Relaxed structures from a DFT study of interstitial H in GaN (P63mc)

They can include metastable forms and reference structures, such as a clean host or a free molecule. Learned potentials proposed many of the starting structures, and made any amorphous part.

A periodic cell (Ga78HN78, charge +1), relaxed in HSE06:
157
Lattice="11.1469 -2.7582 5.178 -1.5924 -8.2745 10.356 6.3697 -5.5163 -10.356" pbc="T T T"
N 7.959 -6.428 -8.406
Ga 6.367 -7.349 -7.768
N 9.554 -7.354 -5.817
N 12.74 -7.354 -5.818
N 6.37 -7.345 -5.818
N 4.768 -4.603 -5.777
Ga 6.384 -9.183 -5.203
Ga 4.774 -6.444 -5.163
Ga 7.966 -6.443 -5.163
Ga 11.145 -6.435 -5.181
N 6.392 -9.175 -3.251
N 9.558 -9.192 -3.229
N 12.74 -9.192 -3.23
N 15.923 -9.186 -3.232
N 4.776 -6.442 -3.215
N 7.966 -6.435 -3.217
N 11.146 -6.437 -3.23
N 3.182 -3.684 -3.215
N 6.368 -3.679 -3.216
Ga 4.776 -10.017 -2.681
Ga 7.971 -10.108 -2.597
Ga 11.149 -10.111 -2.593
Ga 14.327 -10.114 -2.596
Ga 9.558 -7.356 -2.588
Ga 12.732 -7.356 -2.592
Ga 6.377 -7.343 -2.583
Ga 4.776 -4.6 -2.585
Ga 7.963 -4.596 -2.589
Ga 15.869 -7.386 -2.528
N 6.402 -12.891 -0.695
Ga 4.775 -11.952 -0.735
N 4.777 -10.074 -0.696
N 7.957 -10.116 -0.643
N 11.145 -10.111 -0.639
N 14.331 -10.106 -0.644
N 3.181 -7.358 -0.634
N 6.367 -7.361 -0.633
N 9.552 -7.358 -0.636
N 12.739 -7.354 -0.639
N 4.775 -4.599 -0.634
N 7.955 -4.602 -0.639
N 11.148 -4.605 -0.644
N 3.179 -1.837 -0.634
Ga 7.966 -11.945 0
Ga 11.142 -11.947 -0.002
Ga 14.317 -11.941 -0.024
Ga 6.377 -9.194 0.001
Ga 9.554 -9.194 -0.001
Ga 12.736 -9.191 -0.003
Ga 4.776 -6.437 0
Ga 7.961 -6.439 -0.001
Ga 11.144 -6.442 -0.001
Ga 14.323 -6.436 0.016
Ga 3.184 -3.68 -0.002
Ga 6.366 -3.679 -0.002
Ga 9.552 -3.696 -0.023
Ga 1.587 -0.927 -0.001
H 4.784 -11.949 1.203
N 14.307 -11.932 1.928
N 3.191 -9.198 1.949
N 3.185 -3.678 1.949
N 9.547 -3.709 1.929
N 9.544 -14.707 1.951
N 7.955 -11.954 1.952
N 11.142 -11.949 1.951
N 6.363 -9.2 1.953
N 9.547 -9.198 1.952
N 12.731 -9.19 1.951
N 1.589 -6.437 1.956
N 4.777 -6.438 1.952
N 7.959 -6.444 1.951
N 11.143 -6.441 1.952
N 6.368 -3.678 1.951
N 4.777 -11.952 2.207
Ga 9.557 -12.87 2.59
Ga 12.729 -12.866 2.582
Ga 7.96 -10.114 2.597
Ga 11.142 -10.111 2.589
Ga 14.319 -10.098 2.592
Ga 3.184 -7.351 2.582
Ga 6.37 -7.354 2.59
Ga 9.552 -7.36 2.589
Ga 12.733 -7.356 2.594
Ga 1.593 -4.594 2.579
Ga 4.775 -4.599 2.585
Ga 7.95 -4.612 2.586
Ga 11.144 -4.607 2.582
Ga 3.183 -1.844 2.587
Ga 6.349 -1.841 2.585
Ga 6.424 -12.902 2.654
Ga 4.777 -10.051 2.654
N 14.296 -15.649 4.48
N 9.556 -12.869 4.544
N 12.742 -12.873 4.536
N 1.601 -10.119 4.538
N 7.962 -10.113 4.548
N 11.146 -10.113 4.543
N 3.19 -7.358 4.533
N 6.373 -7.357 4.543
N 9.555 -7.356 4.543
N 12.736 -7.355 4.546
N 1.599 -4.592 4.529
N 4.779 -4.597 4.537
N 7.964 -4.596 4.539
N 11.146 -4.593 4.536
N 6.382 -12.875 4.583
N 4.779 -10.101 4.583
Ga 12.731 -14.705 5.174
Ga 4.777 -11.952 5.195
Ga 14.323 -11.951 5.176
Ga 7.973 -11.946 5.199
Ga 11.147 -11.949 5.178
Ga 3.178 -9.188 5.193
Ga 6.379 -9.188 5.199
Ga 9.556 -9.193 5.182
Ga 12.735 -9.194 5.18
Ga 1.608 -6.427 5.152
Ga 4.781 -6.435 5.173
Ga 7.964 -6.437 5.178
Ga 11.144 -6.438 5.178
Ga 3.191 -3.676 5.173
Ga 6.369 -3.678 5.173
Ga 9.555 -3.685 5.174
N 12.743 -14.714 7.125
N 11.153 -11.953 7.133
N 7.967 -11.946 7.147
N 3.18 -9.192 7.14
N 6.374 -9.194 7.147
N 9.556 -9.193 7.139
N 1.62 -6.425 7.104
N 4.782 -6.433 7.125
N 7.967 -6.436 7.133
N 11.144 -6.43 7.133
Ga 0.083 -7.403 7.675
Ga 9.558 -12.876 7.762
Ga 12.744 -12.874 7.766
Ga 1.599 -10.127 7.772
Ga 4.775 -10.114 7.767
Ga 7.967 -10.109 7.78
Ga 11.146 -10.113 7.771
Ga 3.202 -7.353 7.767
Ga 6.371 -7.351 7.761
Ga 9.556 -7.355 7.77
N 4.768 -10.115 9.716
N 7.964 -10.111 9.744
N 11.145 -10.113 9.738
N 3.18 -7.352 9.72
N 9.554 -7.356 9.737
N 6.362 -7.35 9.711
Ga 11.148 -11.97 10.333
Ga 6.351 -9.186 10.333
Ga 3.179 -9.193 10.354
Ga 9.555 -9.193 10.364
N 11.151 -11.983 12.285
N 6.338 -9.183 12.284
N 9.553 -9.194 12.395
Ga 7.877 -10.161 12.851

A periodic cell (Ga78HN78, charge -1), relaxed in HSE06:
157
Lattice="11.1469 -2.7582 5.178 -1.5924 -8.2745 10.356 6.3697 -5.5163 -10.356" pbc="T T T"
N 7.958 -6.443 -8.402
Ga 6.37 -7.356 -7.769
N 6.375 -7.353 -5.817
N 9.557 -7.354 -5.82
N 12.742 -7.348 -5.819
N 4.778 -4.594 -5.811
Ga 6.357 -9.193 -5.192
Ga 4.784 -6.435 -5.177
Ga 7.966 -6.444 -5.168
Ga 11.146 -6.438 -5.173
N 6.357 -9.186 -3.251
N 12.755 -9.184 -3.25
N 9.556 -9.197 -3.247
N 15.926 -9.194 -3.225
N 4.776 -6.434 -3.224
N 7.967 -6.446 -3.216
N 11.142 -6.442 -3.219
N 3.183 -3.68 -3.225
N 6.371 -3.683 -3.219
Ga 4.781 -10.112 -2.591
Ga 7.952 -10.106 -2.618
Ga 11.161 -10.107 -2.617
Ga 14.331 -10.111 -2.589
Ga 6.368 -7.358 -2.589
Ga 9.556 -7.377 -2.564
Ga 12.738 -7.356 -2.588
Ga 15.921 -7.355 -2.588
Ga 4.775 -4.597 -2.587
Ga 7.964 -4.606 -2.585
N 7.892 -10.071 -0.706
N 11.221 -10.073 -0.705
N 6.407 -12.85 -0.619
N 4.762 -10.112 -0.638
N 14.351 -10.111 -0.637
N 3.181 -7.355 -0.636
N 9.557 -7.398 -0.616
N 6.359 -7.341 -0.637
N 12.749 -7.34 -0.636
N 4.774 -4.596 -0.635
N 7.969 -4.612 -0.632
N 11.146 -4.603 -0.632
N 3.178 -1.855 -0.639
Ga 4.803 -11.952 0
Ga 14.307 -11.953 -0.001
Ga 8.07 -11.891 0.033
Ga 11.041 -11.893 0.033
Ga 9.556 -9.319 0.035
Ga 3.183 -9.195 0.004
Ga 6.354 -9.185 -0.016
Ga 12.758 -9.184 -0.013
Ga 7.976 -6.461 0
Ga 11.135 -6.455 0.002
Ga 4.773 -6.433 -0.003
Ga 14.333 -6.43 0
Ga 3.179 -3.682 -0.002
Ga 6.378 -3.689 -0.002
Ga 9.554 -3.679 0
Ga 1.607 -0.896 -0.001
H 9.555 -11.033 0.679
N 9.555 -14.708 1.945
N 6.372 -9.195 1.946
N 12.736 -9.196 1.949
N 4.768 -11.955 1.957
N 7.919 -11.976 2.01
N 11.188 -11.978 2.01
N 14.338 -11.953 1.955
N 3.187 -9.194 1.957
N 9.554 -9.143 2.012
N 1.59 -6.437 1.952
N 4.777 -6.436 1.951
N 7.959 -6.426 1.955
N 11.152 -6.424 1.959
N 3.183 -3.679 1.951
N 6.37 -3.675 1.952
N 9.56 -3.678 1.954
Ga 6.351 -12.884 2.608
Ga 9.553 -12.86 2.59
Ga 12.759 -12.883 2.606
Ga 4.785 -10.116 2.585
Ga 7.972 -10.119 2.591
Ga 11.135 -10.12 2.59
Ga 14.327 -10.115 2.586
Ga 3.185 -7.355 2.584
Ga 6.374 -7.358 2.582
Ga 12.735 -7.359 2.587
Ga 9.555 -7.33 2.607
Ga 1.59 -4.597 2.585
Ga 4.778 -4.596 2.582
Ga 7.963 -4.593 2.585
Ga 11.157 -4.589 2.591
Ga 3.187 -1.834 2.583
Ga 6.37 -1.831 2.582
N 14.343 -15.629 4.545
N 1.591 -10.109 4.537
N 4.783 -10.116 4.539
N 3.185 -7.356 4.533
N 6.372 -7.355 4.536
N 12.734 -7.359 4.543
N 1.588 -4.596 4.534
N 4.781 -4.595 4.532
N 7.968 -4.594 4.538
N 11.157 -4.588 4.545
N 6.36 -12.881 4.565
N 9.551 -12.876 4.553
N 12.745 -12.878 4.562
N 7.959 -10.111 4.553
N 11.144 -10.114 4.552
N 9.554 -7.338 4.564
Ga 12.748 -14.714 5.181
Ga 4.776 -11.953 5.185
Ga 7.958 -11.954 5.179
Ga 11.145 -11.957 5.175
Ga 3.187 -9.199 5.164
Ga 6.37 -9.19 5.183
Ga 9.552 -9.188 5.175
Ga 12.734 -9.197 5.177
Ga 1.589 -6.438 5.167
Ga 4.779 -6.435 5.167
Ga 7.956 -6.43 5.186
Ga 11.15 -6.426 5.183
Ga 3.184 -3.677 5.167
Ga 6.376 -3.671 5.164
Ga 9.561 -3.675 5.177
N 12.738 -14.711 7.133
N 7.96 -11.953 7.137
N 11.143 -11.955 7.132
N 3.187 -9.214 7.106
N 6.366 -9.188 7.137
N 9.55 -9.194 7.131
N 1.596 -6.435 7.108
N 4.776 -6.436 7.109
N 7.95 -6.435 7.138
N 11.142 -6.438 7.135
Ga 3.186 -7.371 7.738
Ga 9.552 -12.877 7.771
Ga 12.738 -12.872 7.763
Ga 1.594 -10.114 7.765
Ga 4.777 -10.116 7.768
Ga 7.957 -10.112 7.771
Ga 11.141 -10.115 7.762
Ga 9.544 -7.356 7.766
Ga 0.019 -7.344 7.788
Ga 6.351 -7.346 7.792
N 4.788 -10.134 9.72
N 7.958 -10.111 9.724
N 11.142 -10.115 9.714
N 3.186 -7.44 9.65
N 9.541 -7.357 9.717
N 6.334 -7.337 9.739
Ga 3.187 -9.216 10.34
Ga 11.144 -11.952 10.358
Ga 6.36 -9.176 10.357
Ga 9.552 -9.194 10.358
N 11.153 -11.943 12.311
N 6.38 -9.202 12.313
N 9.564 -9.195 12.312
Ga 7.972 -10.115 12.947

A periodic cell (Ga78HN78, charge +1), relaxed in DD-r2SCAN (18.4% exact exchange):
157
Lattice="11.0986 -2.7462 5.1569 -1.5855 -8.2385 10.3138 6.342 -5.4924 -10.3138" pbc="T T T"
N 7.925 -6.4 -8.372
Ga 6.34 -7.317 -7.736
N 6.343 -7.313 -5.795
N 9.513 -7.322 -5.793
N 12.685 -7.321 -5.795
N 4.748 -4.582 -5.755
Ga 6.356 -9.143 -5.18
Ga 11.097 -6.407 -5.16
Ga 4.754 -6.416 -5.141
Ga 7.932 -6.415 -5.141
N 9.517 -9.152 -3.216
N 12.685 -9.152 -3.217
N 6.365 -9.135 -3.237
N 15.854 -9.146 -3.218
N 4.756 -6.414 -3.202
N 7.932 -6.407 -3.204
N 11.098 -6.408 -3.217
N 3.168 -3.668 -3.202
N 6.34 -3.663 -3.203
Ga 4.756 -9.974 -2.668
Ga 7.937 -10.064 -2.586
Ga 11.101 -10.067 -2.582
Ga 14.265 -10.07 -2.585
Ga 6.35 -7.311 -2.572
Ga 9.517 -7.324 -2.576
Ga 12.677 -7.323 -2.581
Ga 4.756 -4.58 -2.574
Ga 7.928 -4.575 -2.578
Ga 15.8 -7.353 -2.519
N 6.375 -12.835 -0.691
Ga 4.755 -11.901 -0.727
N 4.756 -10.03 -0.692
N 7.923 -10.072 -0.64
N 11.097 -10.067 -0.637
N 14.269 -10.062 -0.641
N 3.168 -7.325 -0.631
N 6.34 -7.329 -0.631
N 9.511 -7.326 -0.633
N 12.684 -7.321 -0.637
N 4.754 -4.579 -0.631
N 7.921 -4.582 -0.636
N 11.1 -4.585 -0.641
N 3.166 -1.829 -0.631
Ga 7.932 -11.893 0.001
Ga 11.094 -11.894 -0.001
Ga 14.255 -11.889 -0.023
Ga 6.35 -9.154 0.003
Ga 9.513 -9.154 0
Ga 12.681 -9.151 -0.002
Ga 4.755 -6.409 0
Ga 7.926 -6.411 0
Ga 11.096 -6.414 -0.001
Ga 14.261 -6.408 0.016
Ga 3.17 -3.664 -0.001
Ga 6.339 -3.663 -0.002
Ga 9.511 -3.68 -0.022
Ga 1.581 -0.923 0
H 4.763 -11.894 1.194
N 9.503 -14.643 1.943
N 7.921 -11.901 1.944
N 11.093 -11.896 1.943
N 14.245 -11.88 1.921
N 3.177 -9.158 1.941
N 6.336 -9.16 1.945
N 9.506 -9.158 1.944
N 12.676 -9.15 1.943
N 1.582 -6.409 1.948
N 4.757 -6.41 1.944
N 7.925 -6.416 1.943
N 11.095 -6.413 1.944
N 3.171 -3.661 1.941
N 6.341 -3.662 1.943
N 9.506 -3.692 1.921
N 4.756 -11.9 2.195
Ga 6.396 -12.846 2.643
Ga 9.516 -12.814 2.58
Ga 12.674 -12.81 2.572
Ga 7.926 -10.069 2.587
Ga 11.093 -10.066 2.579
Ga 14.257 -10.054 2.582
Ga 4.757 -10.007 2.643
Ga 3.17 -7.319 2.573
Ga 6.343 -7.321 2.58
Ga 9.511 -7.328 2.579
Ga 12.678 -7.324 2.584
Ga 1.587 -4.574 2.569
Ga 4.755 -4.579 2.576
Ga 7.916 -4.592 2.576
Ga 11.096 -4.588 2.572
Ga 3.169 -1.836 2.577
Ga 6.322 -1.833 2.575
N 14.234 -15.581 4.463
N 9.515 -12.813 4.525
N 12.687 -12.817 4.518
N 1.594 -10.075 4.52
N 7.928 -10.069 4.53
N 11.098 -10.069 4.525
N 3.177 -7.326 4.515
N 6.346 -7.324 4.525
N 9.514 -7.323 4.524
N 12.681 -7.323 4.527
N 1.592 -4.572 4.511
N 4.759 -4.577 4.519
N 7.929 -4.576 4.521
N 11.098 -4.573 4.518
N 6.355 -12.818 4.563
N 4.759 -10.057 4.564
Ga 1.601 -6.399 5.133
Ga 12.676 -14.641 5.154
Ga 4.757 -11.9 5.174
Ga 7.938 -11.894 5.178
Ga 11.099 -11.897 5.158
Ga 14.261 -11.898 5.156
Ga 9.515 -9.153 5.162
Ga 12.68 -9.154 5.159
Ga 3.165 -9.148 5.172
Ga 6.352 -9.148 5.178
Ga 4.76 -6.407 5.152
Ga 7.93 -6.408 5.158
Ga 11.096 -6.409 5.158
Ga 3.177 -3.66 5.153
Ga 6.341 -3.661 5.153
Ga 9.514 -3.669 5.153
N 12.688 -14.65 7.096
N 7.932 -11.894 7.118
N 11.105 -11.9 7.105
N 3.166 -9.151 7.111
N 6.347 -9.154 7.119
N 9.515 -9.153 7.11
N 1.614 -6.397 7.076
N 4.762 -6.405 7.096
N 7.933 -6.408 7.104
N 11.096 -6.402 7.104
Ga 0.082 -7.37 7.646
Ga 9.517 -12.819 7.731
Ga 12.688 -12.818 7.735
Ga 1.592 -10.083 7.741
Ga 4.754 -10.07 7.735
Ga 7.933 -10.065 7.749
Ga 11.097 -10.069 7.74
Ga 3.188 -7.321 7.737
Ga 6.343 -7.318 7.731
Ga 9.515 -7.323 7.74
N 4.747 -10.071 9.677
N 7.93 -10.067 9.705
N 11.097 -10.068 9.698
N 3.167 -7.32 9.68
N 6.334 -7.317 9.672
N 9.513 -7.324 9.698
Ga 11.1 -11.918 10.292
Ga 3.166 -9.152 10.313
Ga 9.514 -9.153 10.324
Ga 6.324 -9.146 10.291
N 11.102 -11.93 12.235
N 6.311 -9.143 12.235
N 9.512 -9.154 12.345
Ga 7.843 -10.116 12.801

A periodic cell (Ga78HN78, charge -1), relaxed in DD-r2SCAN (18.4% exact exchange):
157
Lattice="11.0986 -2.7462 5.1569 -1.5855 -8.2385 10.3138 6.342 -5.4924 -10.3138" pbc="T T T"
N 7.923 -6.414 -8.367
Ga 6.342 -7.324 -7.737
N 6.347 -7.32 -5.794
N 9.515 -7.322 -5.796
N 12.687 -7.316 -5.796
N 4.757 -4.574 -5.788
Ga 6.329 -9.153 -5.171
Ga 4.763 -6.407 -5.155
Ga 11.097 -6.41 -5.151
Ga 7.931 -6.416 -5.146
N 9.514 -9.157 -3.235
N 15.856 -9.154 -3.212
N 6.328 -9.145 -3.238
N 12.7 -9.144 -3.237
N 4.754 -6.406 -3.211
N 7.932 -6.418 -3.203
N 11.093 -6.414 -3.206
N 3.169 -3.664 -3.211
N 6.343 -3.667 -3.206
Ga 4.76 -10.067 -2.581
Ga 7.916 -10.062 -2.608
Ga 11.112 -10.063 -2.607
Ga 14.269 -10.066 -2.578
Ga 6.339 -7.325 -2.578
Ga 9.514 -7.346 -2.552
Ga 12.683 -7.324 -2.577
Ga 15.851 -7.322 -2.577
Ga 4.754 -4.577 -2.576
Ga 7.929 -4.586 -2.574
N 7.856 -10.026 -0.705
N 11.174 -10.028 -0.703
N 6.38 -12.793 -0.617
N 4.74 -10.068 -0.635
N 14.289 -10.066 -0.635
N 9.516 -7.367 -0.613
N 3.166 -7.323 -0.633
N 6.331 -7.309 -0.635
N 12.694 -7.308 -0.634
N 4.753 -4.575 -0.632
N 7.934 -4.592 -0.63
N 11.097 -4.583 -0.629
N 3.163 -1.846 -0.637
Ga 4.783 -11.9 0
Ga 14.244 -11.9 0
Ga 8.036 -11.837 0.033
Ga 10.991 -11.84 0.034
Ga 9.514 -9.28 0.035
Ga 3.168 -9.155 0.005
Ga 6.325 -9.145 -0.015
Ga 12.702 -9.143 -0.013
Ga 4.752 -6.404 -0.002
Ga 7.941 -6.433 0
Ga 11.086 -6.427 0.003
Ga 14.27 -6.401 0.001
Ga 3.164 -3.665 -0.002
Ga 6.35 -3.673 -0.001
Ga 9.512 -3.662 0
Ga 1.6 -0.891 -0.001
H 9.513 -10.984 0.662
N 9.513 -14.644 1.937
N 4.747 -11.902 1.949
N 14.275 -11.901 1.947
N 3.172 -9.154 1.949
N 6.344 -9.155 1.938
N 12.68 -9.156 1.941
N 1.582 -6.409 1.945
N 4.756 -6.408 1.943
N 7.924 -6.398 1.947
N 3.168 -3.662 1.943
N 6.342 -3.658 1.944
N 9.518 -3.662 1.946
N 7.885 -11.923 2.002
N 11.138 -11.925 2.002
N 9.512 -9.104 2.004
N 11.103 -6.396 1.951
Ga 6.323 -12.827 2.598
Ga 9.511 -12.805 2.582
Ga 12.702 -12.826 2.595
Ga 4.764 -10.071 2.575
Ga 7.936 -10.074 2.582
Ga 11.087 -10.076 2.581
Ga 14.264 -10.071 2.576
Ga 3.171 -7.323 2.574
Ga 6.346 -7.326 2.572
Ga 9.513 -7.298 2.597
Ga 12.679 -7.327 2.577
Ga 1.582 -4.577 2.575
Ga 4.757 -4.575 2.572
Ga 7.929 -4.573 2.575
Ga 11.108 -4.569 2.581
Ga 3.173 -1.825 2.573
Ga 6.342 -1.823 2.572
N 14.281 -15.56 4.526
N 6.332 -12.824 4.546
N 9.509 -12.82 4.535
N 12.689 -12.821 4.543
N 1.584 -10.065 4.518
N 4.762 -10.071 4.52
N 7.923 -10.067 4.536
N 11.095 -10.07 4.534
N 3.171 -7.323 4.515
N 6.344 -7.322 4.517
N 9.512 -7.306 4.545
N 12.678 -7.327 4.524
N 1.58 -4.576 4.515
N 4.76 -4.574 4.513
N 7.933 -4.574 4.519
N 11.109 -4.567 4.527
Ga 3.173 -9.158 5.143
Ga 1.582 -6.409 5.146
Ga 4.758 -6.407 5.146
Ga 3.17 -3.661 5.146
Ga 6.348 -3.655 5.143
Ga 12.692 -14.65 5.161
Ga 4.755 -11.9 5.165
Ga 7.923 -11.901 5.159
Ga 11.096 -11.904 5.155
Ga 12.678 -9.156 5.156
Ga 6.342 -9.15 5.163
Ga 9.51 -9.148 5.154
Ga 7.921 -6.402 5.165
Ga 11.101 -6.398 5.162
Ga 9.52 -3.659 5.157
N 12.682 -14.647 7.104
N 7.925 -11.901 7.108
N 11.094 -11.903 7.103
N 3.172 -9.174 7.077
N 9.508 -9.154 7.102
N 6.338 -9.148 7.109
N 1.588 -6.407 7.079
N 4.755 -6.407 7.079
N 7.915 -6.406 7.109
N 11.093 -6.409 7.106
Ga 9.509 -12.821 7.74
Ga 12.682 -12.815 7.732
Ga 1.587 -10.07 7.734
Ga 4.756 -10.072 7.737
Ga 7.922 -10.067 7.74
Ga 11.092 -10.071 7.731
Ga 3.171 -7.338 7.706
Ga 9.502 -7.323 7.735
Ga 0.019 -7.311 7.757
Ga 6.322 -7.314 7.761
N 3.172 -7.409 9.61
N 4.767 -10.09 9.68
N 7.922 -10.066 9.685
N 11.093 -10.071 9.674
N 6.305 -7.304 9.7
N 9.499 -7.324 9.677
Ga 11.095 -11.9 10.316
Ga 3.173 -9.177 10.298
Ga 9.51 -9.154 10.317
Ga 6.332 -9.135 10.315
N 11.104 -11.89 12.261
N 6.352 -9.162 12.263
N 9.522 -9.155 12.262
Ga 7.937 -10.071 12.894

A periodic cell (Ga78HN78, charge +1), relaxed in r2SCAN:
157
Lattice="11.1433 -2.7573 5.1844 -1.5919 -8.2718 10.3687 6.3676 -5.5145 -10.3687" pbc="T T T"
N 7.957 -6.426 -8.417
Ga 6.366 -7.347 -7.776
N 9.551 -7.352 -5.825
N 12.736 -7.351 -5.826
N 6.368 -7.342 -5.826
N 4.767 -4.601 -5.785
Ga 6.382 -9.181 -5.207
Ga 4.773 -6.442 -5.168
Ga 7.964 -6.441 -5.168
Ga 11.142 -6.433 -5.186
N 6.39 -9.172 -3.255
N 9.555 -9.189 -3.234
N 12.736 -9.189 -3.234
N 15.918 -9.183 -3.236
N 4.775 -6.44 -3.22
N 7.964 -6.433 -3.222
N 11.143 -6.434 -3.235
N 3.181 -3.682 -3.22
N 6.366 -3.678 -3.221
Ga 4.775 -10.018 -2.682
Ga 7.968 -10.105 -2.598
Ga 11.145 -10.108 -2.594
Ga 14.323 -10.111 -2.597
Ga 9.555 -7.353 -2.589
Ga 12.728 -7.353 -2.593
Ga 6.375 -7.341 -2.585
Ga 4.775 -4.598 -2.586
Ga 7.96 -4.594 -2.591
Ga 15.862 -7.384 -2.53
N 6.402 -12.887 -0.695
Ga 4.774 -11.948 -0.71
N 4.776 -10.069 -0.696
N 7.955 -10.112 -0.644
N 11.141 -10.108 -0.641
N 14.327 -10.103 -0.646
N 3.181 -7.355 -0.636
N 6.366 -7.358 -0.635
N 9.55 -7.355 -0.638
N 12.735 -7.351 -0.641
N 4.774 -4.598 -0.636
N 7.953 -4.6 -0.641
N 11.144 -4.604 -0.646
N 3.179 -1.836 -0.635
Ga 7.965 -11.94 0.002
Ga 11.139 -11.943 -0.001
Ga 14.313 -11.938 -0.022
Ga 6.376 -9.19 0.004
Ga 9.552 -9.191 0.001
Ga 12.732 -9.188 -0.001
Ga 4.774 -6.434 0.001
Ga 7.959 -6.437 0
Ga 11.141 -6.44 0
Ga 14.318 -6.434 0.017
Ga 3.183 -3.679 0
Ga 6.365 -3.678 -0.001
Ga 9.549 -3.694 -0.021
Ga 1.587 -0.928 0.001
H 4.78 -11.944 1.202
N 14.303 -11.929 1.931
N 9.545 -3.706 1.931
N 9.542 -14.702 1.953
N 7.953 -11.949 1.954
N 11.139 -11.945 1.952
N 3.19 -9.195 1.95
N 6.362 -9.196 1.954
N 9.544 -9.195 1.954
N 12.728 -9.187 1.952
N 1.589 -6.434 1.957
N 4.776 -6.436 1.953
N 7.957 -6.441 1.953
N 11.139 -6.438 1.953
N 3.184 -3.676 1.95
N 6.366 -3.677 1.953
N 4.775 -11.948 2.21
Ga 9.555 -12.866 2.595
Ga 12.726 -12.862 2.586
Ga 7.958 -10.11 2.602
Ga 11.139 -10.107 2.594
Ga 14.315 -10.095 2.596
Ga 6.368 -7.35 2.595
Ga 9.549 -7.357 2.594
Ga 12.729 -7.353 2.598
Ga 3.183 -7.348 2.587
Ga 1.593 -4.592 2.584
Ga 4.774 -4.597 2.59
Ga 7.948 -4.61 2.591
Ga 11.141 -4.606 2.587
Ga 3.183 -1.844 2.592
Ga 6.349 -1.84 2.59
Ga 6.423 -12.898 2.658
Ga 4.776 -10.046 2.658
N 14.29 -15.644 4.487
N 9.553 -12.865 4.548
N 12.738 -12.869 4.541
N 1.6 -10.115 4.543
N 11.143 -10.11 4.547
N 3.189 -7.355 4.538
N 6.371 -7.354 4.548
N 9.552 -7.353 4.547
N 1.598 -4.59 4.534
N 4.778 -4.595 4.542
N 7.962 -4.594 4.544
N 11.143 -4.592 4.541
N 6.38 -12.87 4.587
N 4.778 -10.097 4.587
N 7.96 -10.109 4.553
N 12.733 -7.352 4.55
Ga 12.726 -14.699 5.183
Ga 4.776 -11.948 5.202
Ga 7.97 -11.942 5.206
Ga 11.143 -11.945 5.186
Ga 14.318 -11.946 5.184
Ga 3.178 -9.184 5.201
Ga 6.377 -9.185 5.206
Ga 9.553 -9.19 5.189
Ga 12.731 -9.19 5.187
Ga 1.607 -6.425 5.161
Ga 4.779 -6.433 5.181
Ga 7.962 -6.434 5.186
Ga 11.141 -6.436 5.186
Ga 3.19 -3.675 5.181
Ga 6.367 -3.676 5.182
Ga 9.552 -3.685 5.182
N 12.739 -14.709 7.134
N 11.149 -11.949 7.141
N 3.179 -9.188 7.148
N 9.553 -9.19 7.146
N 1.619 -6.423 7.113
N 4.781 -6.431 7.133
N 7.964 -6.434 7.14
N 11.141 -6.428 7.141
N 7.964 -11.943 7.154
N 6.372 -9.191 7.155
Ga 0.079 -7.398 7.687
Ga 9.555 -12.871 7.773
Ga 12.739 -12.869 7.777
Ga 1.598 -10.123 7.783
Ga 4.774 -10.111 7.777
Ga 7.965 -10.106 7.79
Ga 11.142 -10.11 7.781
Ga 3.2 -7.35 7.779
Ga 9.553 -7.353 7.781
Ga 6.369 -7.348 7.773
N 4.767 -10.112 9.728
N 11.142 -10.109 9.747
N 9.552 -7.353 9.747
N 3.18 -7.349 9.731
N 6.36 -7.347 9.723
N 7.961 -10.108 9.753
Ga 11.145 -11.965 10.348
Ga 6.35 -9.183 10.347
Ga 3.179 -9.189 10.369
Ga 9.552 -9.19 10.376
N 11.147 -11.978 12.3
N 6.337 -9.18 12.299
N 9.551 -9.191 12.4
Ga 7.879 -10.155 12.87
